Relaxed structures from a DFT study of an O vacancy near the interface of amorphous HfO2 on amorphous In2O3

They can include metastable forms and reference structures, such as a clean host or a free molecule. Learned potentials proposed many of the starting structures, and made any amorphous part.

A reaction's end (H2Hf40In52O157), relaxed in r2SCAN:
251
Lattice="11 0 0 0 11 0 0 0 26.2338" pbc="T T T"
O 9.514 7.117 0.236
Hf 7.707 8.122 0.194
O 5.834 9.441 0.227
Hf 5.59 5.443 0.313
O 10.953 4.539 0.407
In 1.803 5.637 0.514
O 3.899 6.413 0.505
In 9.806 0.195 0.645
O 1.032 0.79 0.567
O 7.697 0.857 0.735
O 2.677 3.632 0.982
O 2.769 9.62 1.107
In 5.696 0.311 1.374
In 0.712 2.858 1.42
In 4.318 8.258 1.39
O 3.744 1.233 1.574
O 6.503 7.166 1.628
O 8.648 9.335 1.626
In 10.719 8.253 1.83
O 9.861 1.937 1.929
In 7.886 2.833 2.04
O 5.559 4.576 2.092
O 1.488 7.143 2.053
In 2.098 0.102 2.441
O 6.061 1.974 2.634
In 4.169 3.031 2.67
O 0.95 4.64 2.885
O 0.204 10.065 3.012
O 8.135 4.653 3.171
O 5.558 10.099 3.182
O 1.278 1.856 3.31
In 7.456 9.176 3.292
O 4.294 7.392 3.373
In 6.296 6 3.468
In 10.102 5.255 3.559
O 9.877 7.346 3.579
In 2.359 6.359 3.743
In 10.207 1.366 3.992
O 8.196 1.973 4.088
O 3.461 4.479 4.132
O 7.034 7.623 4.541
O 2.661 10.509 4.502
In 6.29 0.931 4.574
O 4.277 1.976 4.63
In 1.556 3.52 4.621
In 4.256 8.998 4.814
O 10.388 3.378 4.854
O 7.889 10.446 4.874
In 0.799 9.514 4.966
O 2.267 7.979 5.21
In 8.139 3.67 5.354
O 6.301 5.081 5.434
O 1.24 5.536 5.522
In 8.899 7.484 5.487
O 10.625 0.248 5.725
O 9.2 5.483 5.686
In 4.723 3.703 5.792
H 10.53 8.563 5.987
In 3.168 0.832 6.139
O 5.068 10.679 6.13
O 6.609 2.451 6.182
O 1.754 2.478 6.411
O 4.602 7.93 6.672
In 8.817 10.411 6.721
In 10.765 4.732 6.89
In 2.535 6.701 6.933
O 4.064 5.183 7.223
In 5.881 6.303 7.219
O 8.114 8.408 7.173
In 0.264 1.523 7.533
O 4.149 2.34 7.462
O 9.648 3.034 7.521
O 1.876 10.899 7.727
In 5.999 1.513 7.924
In 5.623 9.467 7.878
H 10.666 7.131 7.956
O 1.497 5.003 8.119
O 10.062 6.407 8.213
O 7.33 10.898 8.156
O 10.076 0.005 8.376
O 1.394 7.663 8.42
In 2.947 3.631 8.563
O 7.312 5.271 8.591
In 0.523 9.473 8.833
O 6.079 7.743 8.991
O 4.693 0.047 9.063
In 8.253 7.306 9.056
O 1.455 2.209 9.382
In 8.7 3.508 9.376
In 2.706 0.491 9.696
O 6.619 2.479 9.661
O 9.658 8.845 9.745
In 0.798 5.975 9.803
In 8.598 10.812 10.026
O 4.045 4.332 10.142
O 10.399 4.447 10.087
In 6.056 4.548 10.189
O 1.458 10.082 10.607
O 9.341 1.816 10.657
In 5.6 0.878 10.922
O 6.654 10.024 10.873
In 0.326 2.881 11.115
In 5.689 8.063 11.142
O 7.923 7.356 11.168
O 3.574 7.481 11.167
O 3.639 1.282 11.404
O 7.825 4.301 11.35
O 1.688 4.75 11.545
O 0.505 7.17 11.457
O 5.739 5.98 11.714
In 9.711 8.267 11.838
In 3.68 5.469 11.972
In 2.029 8.6 11.958
O 9.048 10.286 12.073
O 6.78 1.198 12.542
In 8.294 2.624 12.47
In 7.657 5.926 12.743
O 0.961 1.599 12.766
O 10.244 3.685 12.906
In 0.219 5.515 12.962
In 3.033 2.326 13.123
O 4.502 3.755 13.118
O 5.856 8.665 13.207
In 7.214 10.253 13.247
In 10.521 0.009 13.318
O 0.224 9.049 13.317
O 9.507 6.799 13.412
O 3.171 9.103 13.597
O 9.288 1.572 14.04
O 3.958 6.131 14.144
O 7.229 3.509 14.215
O 1.636 3.917 14.222
O 3.667 1.044 14.637
Hf 0.134 2.652 14.628
O 6.693 6.059 14.582
Hf 4.565 8.106 14.743
O 8.758 9.291 14.691
Hf 5.428 4.333 14.822
O 0.786 6.43 14.758
In 2.271 10.457 14.867
Hf 10.46 8.046 15.149
O 6.912 0.358 15.168
O 0.51 0.545 15.157
Hf 2.451 5.524 15.529
Hf 7.956 2.207 15.638
O 9.704 3.646 15.669
O 1.231 8.83 15.726
O 3.614 3.876 15.93
O 6.213 8.455 15.872
O 3.89 9.764 16.11
Hf 4.949 0.634 16.215
O 5.916 2.611 16.279
O 9.241 6.541 16.27
O 3.378 7.183 16.355
Hf 7.171 6.847 16.462
Hf 8.095 10.072 16.496
O 9.155 0.831 16.608
O 0.911 2.452 16.614
O 5.723 5.369 16.721
O 10.07 9.374 16.904
Hf 9.41 4.749 17.299
Hf 0.105 0.763 17.41
O 1.753 5.065 17.372
Hf 2.294 8.52 17.396
O 8.06 3.235 17.491
O 6.273 10.733 17.499
O 3.679 1.184 17.643
Hf 2.585 3.132 17.653
O 7.863 8.368 17.778
O 1.546 10.419 17.868
Hf 6.259 3.989 18.012
O 0.675 7.485 18.13
O 7.667 5.62 18.253
O 4.411 3.46 18.557
O 10.624 4.451 18.793
Hf 9.931 8.613 18.814
O 8.499 10.374 18.824
O 10.091 1.553 19.047
O 1.506 1.671 18.957
Hf 6.586 9.666 19.127
O 3.177 9.04 19.212
Hf 2.937 0.152 19.373
Hf 1.222 5.823 19.369
O 5.848 7.828 19.366
O 2.14 3.889 19.638
O 3.162 6.265 19.57
O 9.08 7.173 19.902
O 4.973 10.707 19.912
Hf 0.247 2.92 20.137
O 6.153 4.451 20.09
Hf 7.159 6.39 20.213
O 10.52 9.888 20.245
Hf 8.95 0.589 20.431
Hf 4.102 3.661 20.526
Hf 4.042 7.663 20.51
O 7.212 1.782 20.592
O 0.528 7.401 20.649
O 3.681 1.695 20.776
O 7.194 10.226 21.055
O 0.296 4.893 21.187
O 1.939 10.738 21.207
O 8.441 5.114 21.286
O 9.586 2.474 21.351
Hf 5.63 0.761 21.535
O 5.49 6.627 21.501
Hf 0.862 9.08 21.722
Hf 7.463 3.47 21.83
Hf 9.914 6.507 21.829
O 1.097 2.449 21.989
O 3.201 4.704 21.985
O 7.806 7.575 21.98
O 2.801 8.044 22.045
O 5.381 2.834 22.151
O 9.331 0.1 22.374
O 10.022 8.502 22.625
O 4.26 10.909 22.722
Hf 2.469 1.037 22.818
Hf 8.051 9.535 22.872
Hf 1.323 4.417 23.018
O 6.471 4.76 23.199
O 0.655 6.433 23.209
Hf 10.229 1.76 23.297
Hf 6.496 6.781 23.368
O 6.79 0.299 23.512
O 8.213 2.759 23.523
Hf 4.451 4.37 23.611
O 6.156 8.81 23.613
O 0.808 0.571 23.816
O 2.995 2.796 23.807
O 1.167 9.011 23.806
O 9.208 6.252 23.872
O 10.759 3.631 24.003
O 4.568 6.406 23.956
Hf 2.634 7.284 24
O 2.499 5.199 24.515
Hf 5.027 10.274 24.523
Hf 10.476 7.843 24.663
O 8.577 8.979 24.778
O 3.128 0.393 24.856
O 3.531 8.881 24.908
O 9.354 1.097 25.032
Hf 7.423 1.743 25.1
In 9.382 4.723 25.311
O 6.898 6.527 25.404
O 4.973 3.847 25.504
O 5.469 1.101 25.567
O 1.28 7.35 25.599
Hf 1.774 10.051 25.554
In 3.523 2.209 25.863
O 7.81 3.59 26.194
O 10.86 9.461 26.206

A reaction's end (H2Hf40In52O157), relaxed in r2SCAN:
251
Lattice="11 0 0 0 11 0 0 0 26.2338" pbc="T T T"
O 9.5 7.11 0.206
Hf 7.7 8.107 0.185
Hf 5.59 5.438 0.333
O 5.811 9.434 0.27
O 10.939 4.549 0.456
O 3.884 6.398 0.505
In 9.812 0.195 0.62
O 1.059 0.809 0.551
In 1.787 5.654 0.562
O 7.705 0.878 0.74
O 2.693 3.641 0.992
O 2.753 9.64 1.099
In 5.725 0.308 1.408
In 0.742 2.865 1.431
In 4.272 8.253 1.351
O 3.779 1.239 1.592
O 6.539 7.111 1.624
O 8.632 9.379 1.584
In 10.681 8.268 1.832
O 9.905 1.91 1.913
In 7.922 2.747 2.045
O 5.536 4.571 2.111
O 1.448 7.182 2.112
In 2.122 0.12 2.432
O 6.086 1.971 2.677
In 4.179 3.017 2.725
O 0.992 4.689 2.899
O 0.2 10.132 3.02
O 8.171 4.529 3.153
O 1.365 1.892 3.306
O 9.541 7.278 3.332
O 4.226 7.487 3.329
In 7.538 9.089 3.293
O 5.696 10.146 3.263
In 6.478 5.883 3.446
In 10.1 5.253 3.499
In 2.38 6.391 3.791
In 10.296 1.28 3.943
O 8.258 1.803 4.109
O 3.482 4.475 4.181
O 6.937 7.575 4.52
O 2.732 10.516 4.481
In 6.367 0.857 4.606
O 4.348 1.968 4.672
O 10.393 3.311 4.721
In 1.532 3.573 4.668
In 4.328 8.992 4.826
In 0.88 9.536 4.972
O 8.015 10.214 4.998
O 2.327 8.005 5.291
H 10.555 8.299 5.344
In 8.305 3.539 5.423
O 6.42 4.987 5.431
O 1.267 5.575 5.549
In 8.855 7.499 5.465
O 9.262 5.486 5.578
O 10.757 0.264 5.731
In 4.802 3.695 5.821
In 3.208 0.841 6.141
O 6.706 2.364 6.205
O 5.123 10.672 6.165
O 1.822 2.51 6.424
O 4.654 7.916 6.667
In 9.017 10.391 6.795
In 10.742 5.003 6.998
In 2.644 6.734 7.018
In 6.061 6.343 7.136
O 7.678 7.88 7.143
O 4.198 5.201 7.236
H 10.197 9.021 7.248
O 9.659 3.157 7.419
In 0.318 1.608 7.542
O 4.211 2.335 7.477
O 1.897 10.912 7.666
In 6.027 1.394 7.897
In 5.702 9.361 7.901
O 1.576 5.048 8.123
O 7.393 10.76 8.117
O 10.115 6.516 8.297
O 10.098 0.242 8.491
In 2.984 3.641 8.547
O 7.311 5.179 8.598
O 1.711 7.74 8.586
In 0.42 9.369 8.712
O 4.718 10.986 9.037
In 8.312 7.218 9.086
O 6.021 7.682 9.104
In 8.723 3.522 9.339
O 1.518 2.214 9.373
In 2.686 0.414 9.635
O 6.65 2.405 9.619
In 0.722 6.102 9.709
O 9.577 8.921 9.773
O 10.457 4.414 10.005
In 8.615 10.864 10.051
O 4.066 4.228 10.18
In 6.058 4.518 10.176
O 1.387 10.047 10.513
O 9.337 1.86 10.679
In 5.587 0.859 10.9
O 6.673 10.04 10.887
In 0.361 2.919 11.098
O 7.933 7.328 11.19
O 3.592 7.466 11.244
In 5.705 8.031 11.172
O 7.844 4.297 11.307
O 3.614 1.192 11.368
O 1.688 4.765 11.539
O 0.472 7.189 11.451
O 5.745 5.928 11.733
In 9.689 8.302 11.847
In 2.014 8.615 11.894
In 3.673 5.448 11.961
O 9.031 10.327 12.105
O 6.742 1.234 12.532
In 8.292 2.631 12.451
O 0.965 1.625 12.746
In 7.678 5.89 12.747
O 10.243 3.718 12.891
In 0.235 5.543 12.941
In 3.036 2.29 13.075
O 4.474 3.733 13.119
O 5.843 8.688 13.209
In 7.191 10.286 13.24
In 10.52 0.037 13.32
O 0.214 9.077 13.306
O 9.511 6.815 13.419
O 3.135 9.101 13.572
O 9.284 1.602 14.032
O 7.222 3.538 14.186
O 1.625 3.944 14.227
O 3.982 6.115 14.163
O 3.658 1.042 14.613
Hf 0.129 2.689 14.619
O 6.714 6.068 14.58
O 0.793 6.459 14.742
Hf 4.538 8.117 14.729
O 8.737 9.292 14.7
Hf 5.408 4.357 14.807
In 2.255 10.459 14.845
O 0.512 0.576 15.143
Hf 10.447 8.056 15.137
O 6.904 0.381 15.155
Hf 2.439 5.534 15.526
Hf 7.946 2.239 15.62
O 9.693 3.676 15.661
O 1.208 8.853 15.727
O 3.603 3.886 15.936
O 6.174 8.457 15.872
O 3.872 9.781 16.093
Hf 4.933 0.65 16.202
O 5.907 2.634 16.259
O 9.246 6.568 16.279
O 3.352 7.205 16.343
Hf 7.16 6.867 16.448
Hf 8.089 10.101 16.49
O 9.141 0.863 16.596
O 0.892 2.472 16.615
O 5.707 5.39 16.709
O 10.067 9.425 16.91
Hf 9.402 4.771 17.297
Hf 0.09 0.775 17.402
O 1.738 5.081 17.371
Hf 2.276 8.54 17.391
O 8.045 3.26 17.478
O 6.257 10.748 17.485
O 3.667 1.197 17.631
Hf 2.572 3.146 17.647
O 7.856 8.393 17.765
O 1.538 10.439 17.868
Hf 6.242 4.01 17.998
O 0.661 7.505 18.133
O 7.652 5.641 18.245
O 4.401 3.466 18.556
O 10.611 4.465 18.797
Hf 9.915 8.632 18.803
O 8.482 10.398 18.823
O 10.083 1.564 19.046
O 1.498 1.686 18.957
Hf 6.572 9.686 19.119
O 3.169 9.055 19.207
Hf 2.926 0.168 19.369
Hf 1.212 5.836 19.367
O 5.841 7.847 19.365
O 2.13 3.904 19.637
O 3.152 6.278 19.57
O 9.07 7.189 19.898
O 4.965 10.729 19.906
Hf 0.239 2.933 20.134
O 6.144 4.465 20.083
Hf 7.15 6.404 20.204
O 10.507 9.895 20.244
Hf 8.943 0.6 20.432
Hf 4.094 3.672 20.525
Hf 4.03 7.679 20.507
O 7.206 1.792 20.596
O 0.524 7.407 20.654
O 3.666 1.707 20.785
O 7.182 10.235 21.057
O 0.286 4.902 21.192
O 1.93 10.747 21.207
O 8.431 5.126 21.278
O 9.582 2.484 21.351
Hf 5.623 0.772 21.536
O 5.479 6.641 21.493
Hf 0.855 9.088 21.722
Hf 7.452 3.484 21.827
Hf 9.905 6.515 21.824
O 1.086 2.458 21.997
O 3.19 4.708 21.986
O 7.795 7.588 21.982
O 2.793 8.056 22.048
O 5.374 2.843 22.149
O 9.326 0.109 22.377
O 10.016 8.509 22.624
O 4.256 10.911 22.724
Hf 2.468 1.05 22.817
Hf 8.046 9.543 22.873
Hf 1.315 4.426 23.024
O 6.458 4.77 23.192
O 0.653 6.443 23.213
Hf 10.226 1.773 23.292
Hf 6.476 6.79 23.358
O 6.779 0.312 23.513
O 8.208 2.769 23.517
Hf 4.439 4.379 23.614
O 6.156 8.82 23.636
O 0.809 0.577 23.821
O 2.995 2.801 23.814
O 1.161 9.014 23.814
O 9.21 6.25 23.867
O 4.55 6.419 23.943
O 10.759 3.636 24.026
Hf 2.622 7.287 24.007
O 2.493 5.202 24.518
Hf 5.023 10.289 24.529
Hf 10.471 7.842 24.658
O 8.578 8.987 24.779
O 3.137 0.409 24.858
O 3.524 8.888 24.923
O 9.344 1.103 25.024
Hf 7.419 1.762 25.097
In 9.385 4.739 25.33
O 6.87 6.529 25.391
O 4.985 3.847 25.502
Hf 1.768 10.077 25.542
O 5.48 1.095 25.589
O 1.27 7.339 25.614
In 3.538 2.218 25.877
O 7.82 3.591 26.202
O 10.864 9.462 26.216

A reaction's end (H2Hf40In52O157), relaxed in r2SCAN:
251
Lattice="11 0 0 0 11 0 0 0 26.2338" pbc="T T T"
O 9.514 7.116 0.235
Hf 7.707 8.121 0.194
O 5.835 9.439 0.226
Hf 5.59 5.442 0.313
O 10.953 4.537 0.407
In 1.804 5.636 0.514
O 3.9 6.413 0.504
In 9.806 0.193 0.645
O 1.032 0.788 0.566
O 7.698 0.856 0.734
O 2.678 3.631 0.981
O 2.77 9.619 1.107
In 5.696 0.309 1.373
In 0.712 2.857 1.419
In 4.319 8.257 1.392
O 3.745 1.232 1.573
O 6.505 7.165 1.629
O 8.648 9.334 1.626
In 10.719 8.252 1.829
O 9.861 1.935 1.928
In 7.886 2.831 2.04
O 5.559 4.574 2.092
O 1.489 7.142 2.052
In 2.098 0.101 2.441
O 6.061 1.973 2.633
In 4.17 3.03 2.669
O 0.951 4.639 2.884
O 0.204 10.065 3.011
O 8.136 4.651 3.171
O 5.557 10.096 3.18
O 1.278 1.854 3.309
In 7.456 9.174 3.292
O 4.295 7.39 3.373
In 6.298 5.997 3.469
In 10.103 5.253 3.558
O 9.877 7.344 3.578
In 2.36 6.357 3.742
In 10.208 1.364 3.991
O 8.197 1.971 4.088
O 3.462 4.478 4.131
O 7.035 7.621 4.543
O 2.661 10.508 4.502
In 6.29 0.93 4.574
O 4.277 1.975 4.63
In 1.557 3.519 4.62
In 4.255 8.997 4.813
O 10.388 3.375 4.852
O 7.888 10.444 4.873
In 0.799 9.513 4.966
O 2.268 7.978 5.208
In 8.141 3.668 5.356
O 6.302 5.08 5.434
O 1.24 5.535 5.522
In 8.901 7.482 5.487
O 10.625 0.247 5.725
O 9.201 5.481 5.685
In 4.723 3.702 5.792
H 10.531 8.562 5.987
In 3.168 0.832 6.139
O 5.067 10.678 6.129
O 6.609 2.449 6.182
O 1.754 2.478 6.411
O 4.601 7.93 6.672
In 8.816 10.411 6.72
In 10.766 4.732 6.89
In 2.535 6.701 6.933
O 4.064 5.183 7.222
In 5.881 6.304 7.217
O 8.116 8.407 7.172
In 0.263 1.524 7.532
O 4.149 2.341 7.462
O 9.646 3.034 7.52
O 1.875 10.901 7.727
In 5.998 1.514 7.925
In 5.62 9.468 7.879
H 10.666 7.132 7.954
O 1.497 5.005 8.119
O 10.063 6.407 8.212
O 7.329 10.898 8.155
O 10.074 0.007 8.376
O 1.391 7.665 8.417
In 2.947 3.632 8.562
O 7.312 5.272 8.591
In 0.522 9.475 8.833
O 6.079 7.744 8.991
O 4.692 0.048 9.063
In 8.252 7.307 9.055
O 1.455 2.211 9.382
In 8.7 3.51 9.375
In 2.705 0.493 9.697
O 6.619 2.481 9.661
O 9.657 8.847 9.745
In 0.797 5.977 9.802
In 8.597 10.813 10.026
O 4.045 4.332 10.142
O 10.399 4.449 10.086
In 6.056 4.549 10.189
O 1.457 10.084 10.607
O 9.341 1.818 10.656
In 5.599 0.88 10.923
O 6.653 10.026 10.874
In 0.326 2.883 11.115
In 5.689 8.065 11.142
O 7.923 7.358 11.168
O 3.574 7.483 11.167
O 3.638 1.283 11.405
O 7.825 4.303 11.35
O 1.687 4.753 11.544
O 0.505 7.172 11.457
O 5.739 5.982 11.713
In 9.711 8.269 11.837
In 3.679 5.471 11.971
In 2.029 8.601 11.958
O 9.048 10.288 12.073
O 6.78 1.2 12.542
In 8.295 2.626 12.47
In 7.656 5.928 12.743
O 0.961 1.601 12.766
O 10.244 3.687 12.906
In 0.219 5.517 12.961
In 3.033 2.328 13.124
O 4.502 3.757 13.118
O 5.856 8.666 13.207
In 7.214 10.255 13.246
In 10.522 0.011 13.316
O 0.224 9.051 13.316
O 9.507 6.801 13.412
O 3.171 9.104 13.597
O 9.288 1.574 14.04
O 3.958 6.133 14.143
O 7.229 3.511 14.215
O 1.636 3.918 14.222
O 3.667 1.045 14.637
Hf 0.134 2.654 14.627
O 6.692 6.06 14.582
Hf 4.565 8.107 14.742
O 8.758 9.292 14.691
Hf 5.429 4.334 14.821
O 0.786 6.431 14.758
In 2.271 10.459 14.867
Hf 10.46 8.048 15.148
O 6.912 0.359 15.168
O 0.51 0.546 15.156
Hf 2.451 5.525 15.529
Hf 7.956 2.208 15.637
O 9.704 3.647 15.669
O 1.232 8.831 15.726
O 3.614 3.877 15.93
O 6.213 8.456 15.872
O 3.89 9.765 16.109
Hf 4.949 0.635 16.215
O 5.916 2.612 16.279
O 9.242 6.542 16.27
O 3.378 7.184 16.355
Hf 7.171 6.848 16.462
Hf 8.096 10.073 16.495
O 9.155 0.832 16.607
O 0.911 2.453 16.613
O 5.723 5.37 16.72
O 10.07 9.376 16.904
Hf 9.411 4.75 17.299
Hf 0.105 0.764 17.409
O 1.752 5.066 17.372
Hf 2.294 8.521 17.396
O 8.06 3.236 17.491
O 6.273 10.734 17.499
O 3.679 1.184 17.642
Hf 2.585 3.132 17.652
O 7.864 8.368 17.777
O 1.546 10.42 17.868
Hf 6.259 3.99 18.011
O 0.675 7.486 18.129
O 7.667 5.62 18.253
O 4.411 3.461 18.556
O 10.624 4.451 18.793
Hf 9.931 8.613 18.813
O 8.499 10.374 18.824
O 10.091 1.553 19.047
O 1.506 1.672 18.957
Hf 6.586 9.667 19.127
O 3.177 9.04 19.211
Hf 2.938 0.153 19.373
Hf 1.222 5.824 19.369
O 5.849 7.828 19.366
O 2.14 3.89 19.637
O 3.162 6.266 19.569
O 9.08 7.174 19.901
O 4.973 10.707 19.912
Hf 0.247 2.92 20.136
O 6.153 4.452 20.09
Hf 7.159 6.39 20.212
O 10.52 9.888 20.245
Hf 8.95 0.589 20.43
Hf 4.103 3.66 20.526
Hf 4.042 7.664 20.51
O 7.213 1.782 20.592
O 0.528 7.401 20.648
O 3.681 1.696 20.776
O 7.195 10.226 21.055
O 0.296 4.893 21.186
O 1.94 10.738 21.206
O 8.442 5.114 21.285
O 9.586 2.474 21.35
Hf 5.631 0.761 21.535
O 5.49 6.628 21.5
Hf 0.863 9.08 21.722
Hf 7.463 3.47 21.83
Hf 9.914 6.507 21.828
O 1.098 2.449 21.989
O 3.201 4.705 21.984
O 7.806 7.575 21.979
O 2.8 8.044 22.044
O 5.381 2.834 22.151
O 9.331 0.1 22.374
O 10.022 8.502 22.625
O 4.26 10.909 22.721
Hf 2.469 1.037 22.818
Hf 8.051 9.534 22.872
Hf 1.323 4.417 23.018
O 6.471 4.76 23.197
O 0.655 6.433 23.209
Hf 10.229 1.76 23.296
Hf 6.496 6.78 23.368
O 6.79 0.299 23.511
O 8.213 2.759 23.522
Hf 4.452 4.37 23.611
O 6.157 8.81 23.612
O 0.808 0.571 23.815
O 2.996 2.796 23.806
O 1.168 9.011 23.806
O 9.208 6.252 23.872
O 10.759 3.631 24.002
O 4.569 6.406 23.955
Hf 2.635 7.284 24
O 2.499 5.199 24.514
Hf 5.027 10.274 24.523
Hf 10.476 7.843 24.662
O 8.577 8.978 24.778
O 3.128 0.392 24.856
O 3.531 8.88 24.907
O 9.354 1.097 25.032
Hf 7.423 1.743 25.1
In 9.383 4.724 25.312
O 6.897 6.526 25.404
O 4.973 3.847 25.503
O 5.47 1.101 25.567
O 1.281 7.349 25.598
Hf 1.775 10.051 25.554
In 3.524 2.209 25.863
O 7.81 3.59 26.194
O 10.86 9.459 26.206

A reaction's end (H2Hf40In52O157), relaxed in r2SCAN:
251
Lattice="11 0 0 0 11 0 0 0 26.2338" pbc="T T T"
O 10.878 9.474 0.014
Hf 7.725 8.126 0.192
O 5.855 9.464 0.237
Hf 5.592 5.465 0.312
O 9.527 7.133 0.25
O 10.986 4.556 0.398
In 1.812 5.677 0.519
O 3.906 6.441 0.51
In 9.824 0.225 0.624
O 1.049 0.8 0.597
O 7.711 0.882 0.744
O 2.698 3.665 0.995
O 2.802 9.638 1.132
In 5.704 0.336 1.375
In 0.741 2.897 1.44
In 4.358 8.279 1.41
O 3.753 1.258 1.59
O 6.518 7.168 1.616
O 8.672 9.353 1.64
O 9.883 1.967 1.91
In 10.715 8.29 1.905
In 7.9 2.867 2.048
O 5.55 4.587 2.091
O 1.478 7.168 2.063
In 2.12 0.118 2.47
O 6.066 2 2.634
In 4.16 3.052 2.69
O 0.954 4.687 2.909
O 8.162 4.699 3.141
O 0.257 10.075 3.108
O 5.55 10.095 3.16
O 1.333 1.907 3.319
In 7.47 9.204 3.281
O 4.318 7.38 3.36
In 6.319 5.983 3.463
In 10.111 5.329 3.619
In 2.374 6.365 3.742
O 9.882 7.426 3.697
In 10.25 1.427 3.951
O 8.213 1.992 4.076
O 3.464 4.478 4.167
O 6.966 7.661 4.486
O 2.737 10.525 4.518
In 6.28 0.962 4.563
O 4.319 1.99 4.654
In 1.528 3.58 4.68
O 10.378 3.411 4.808
In 4.306 8.973 4.83
O 7.79 10.485 4.874
In 0.897 9.556 5.063
O 2.336 7.948 5.173
In 8.19 3.638 5.404
O 6.331 5.048 5.43
O 1.208 5.579 5.548
In 8.72 7.474 5.598
O 10.666 0.377 5.69
O 9.165 5.493 5.677
In 4.757 3.704 5.827
In 3.211 0.844 6.165
O 6.661 2.404 6.219
H 9.621 8.904 6.17
O 5.099 10.679 6.186
O 1.809 2.506 6.426
In 8.891 10.558 6.613
O 4.567 7.912 6.678
H 0.508 8.948 6.723
In 10.704 4.912 6.994
In 2.557 6.728 6.971
O 4.096 5.175 7.236
O 7.462 7.797 7.237
In 5.914 6.303 7.26
In 0.31 1.563 7.549
O 4.196 2.34 7.487
O 9.653 3.068 7.471
O 1.938 10.973 7.709
In 5.992 1.361 7.884
In 5.671 9.308 7.925
O 1.511 4.993 8.116
O 7.382 10.743 8.08
O 10.104 6.516 8.229
O 10.111 0.015 8.329
In 2.943 3.624 8.552
O 7.267 5.123 8.629
O 1.778 7.659 8.663
In 0.507 9.305 8.655
O 4.715 10.958 9.049
In 8.289 7.131 9.083
O 5.856 7.62 9.161
In 8.69 3.467 9.345
O 1.475 2.196 9.39
O 6.631 2.355 9.62
In 2.685 0.416 9.67
In 0.686 6.072 9.695
O 9.62 8.83 9.691
O 10.389 4.426 10.035
In 8.643 10.761 9.98
O 4.036 4.205 10.181
In 6.033 4.443 10.221
O 1.387 10.012 10.5
O 9.349 1.778 10.618
O 6.709 9.976 10.845
In 5.611 0.785 10.891
In 0.343 2.916 11.093
O 7.937 7.275 11.171
In 5.687 7.98 11.202
O 7.831 4.226 11.318
O 3.58 7.422 11.319
O 3.641 1.162 11.381
O 1.671 4.716 11.54
O 0.475 7.146 11.452
O 5.747 5.874 11.764
In 9.699 8.252 11.811
In 2.003 8.589 11.902
In 3.655 5.41 11.973
O 9.059 10.274 12.059
In 8.297 2.559 12.434
O 6.751 1.167 12.529
O 0.967 1.603 12.736
In 7.69 5.833 12.747
O 10.23 3.679 12.885
In 0.23 5.509 12.944
In 3.036 2.261 13.072
O 4.466 3.708 13.123
O 5.847 8.671 13.21
In 7.228 10.237 13.24
In 10.534 0.006 13.291
O 0.214 9.043 13.299
O 9.508 6.786 13.408
O 3.135 9.099 13.575
O 9.285 1.556 14.02
O 7.217 3.499 14.168
O 1.614 3.928 14.23
O 3.995 6.091 14.18
O 3.658 1.031 14.623
Hf 0.128 2.658 14.613
O 6.741 6.03 14.587
O 0.796 6.444 14.735
Hf 4.53 8.104 14.732
O 8.74 9.281 14.692
Hf 5.411 4.339 14.807
In 2.257 10.448 14.855
O 0.508 0.553 15.134
Hf 10.452 8.038 15.129
O 6.907 0.362 15.158
Hf 2.441 5.518 15.528
Hf 7.944 2.22 15.612
O 9.693 3.652 15.649
O 1.21 8.835 15.727
O 3.603 3.87 15.936
O 6.172 8.434 15.865
O 3.873 9.767 16.102
Hf 4.939 0.636 16.202
O 5.91 2.619 16.258
O 9.254 6.552 16.274
O 3.348 7.193 16.343
Hf 7.164 6.85 16.446
Hf 8.094 10.09 16.49
O 9.145 0.851 16.595
O 0.897 2.453 16.609
O 5.71 5.376 16.711
O 10.068 9.409 16.905
Hf 9.409 4.754 17.287
Hf 0.092 0.766 17.402
O 1.739 5.069 17.371
Hf 2.28 8.531 17.393
O 8.049 3.248 17.469
O 6.261 10.733 17.488
O 3.676 1.188 17.636
Hf 2.577 3.135 17.648
O 7.859 8.382 17.763
O 1.542 10.431 17.866
Hf 6.25 4 18
O 0.665 7.497 18.136
O 7.663 5.628 18.243
O 4.405 3.465 18.554
O 10.614 4.459 18.794
Hf 9.922 8.627 18.803
O 8.488 10.39 18.822
O 10.087 1.56 19.044
O 1.502 1.68 18.957
Hf 6.58 9.678 19.123
O 3.171 9.049 19.21
Hf 2.932 0.163 19.37
Hf 1.213 5.833 19.37
O 5.848 7.838 19.364
O 2.134 3.899 19.638
O 3.155 6.273 19.571
O 9.079 7.184 19.898
O 4.969 10.716 19.912
Hf 0.244 2.93 20.133
O 6.151 4.463 20.083
Hf 7.161 6.4 20.203
O 10.514 9.894 20.242
Hf 8.945 0.6 20.429
Hf 4.098 3.673 20.523
Hf 4.04 7.673 20.504
O 7.208 1.793 20.593
O 0.53 7.41 20.659
O 3.682 1.707 20.773
O 7.191 10.238 21.059
O 0.293 4.907 21.19
O 1.937 10.754 21.211
O 9.582 2.489 21.345
O 8.437 5.132 21.292
Hf 5.624 0.774 21.532
O 5.493 6.642 21.498
Hf 0.862 9.095 21.723
Hf 7.458 3.484 21.827
Hf 9.914 6.526 21.834
O 1.095 2.464 21.993
O 3.199 4.716 21.987
O 7.812 7.593 21.982
O 2.806 8.062 22.044
O 5.378 2.85 22.15
O 9.332 0.116 22.373
O 10.027 8.52 22.633
O 4.261 10.929 22.733
Hf 2.462 1.05 22.829
Hf 8.055 9.551 22.876
Hf 1.323 4.436 23.021
O 6.47 4.772 23.201
O 0.661 6.453 23.218
Hf 10.229 1.783 23.289
Hf 6.498 6.793 23.361
O 6.793 0.313 23.523
O 8.208 2.771 23.519
Hf 4.452 4.382 23.611
O 6.168 8.823 23.626
O 0.804 0.599 23.826
O 2.996 2.809 23.816
O 1.174 9.038 23.813
O 9.219 6.275 23.884
O 10.753 3.653 24.001
O 4.573 6.42 23.957
Hf 2.644 7.303 23.997
O 2.502 5.218 24.518
Hf 5.036 10.292 24.529
Hf 10.489 7.865 24.673
O 8.598 9.006 24.789
O 3.128 0.405 24.876
O 3.546 8.895 24.914
O 9.355 1.119 25.027
Hf 7.426 1.765 25.103
In 9.398 4.748 25.324
O 6.904 6.545 25.398
O 4.979 3.863 25.505
O 5.474 1.122 25.576
O 1.302 7.389 25.602
Hf 1.795 10.047 25.584
In 3.527 2.228 25.872
O 7.825 3.61 26.198
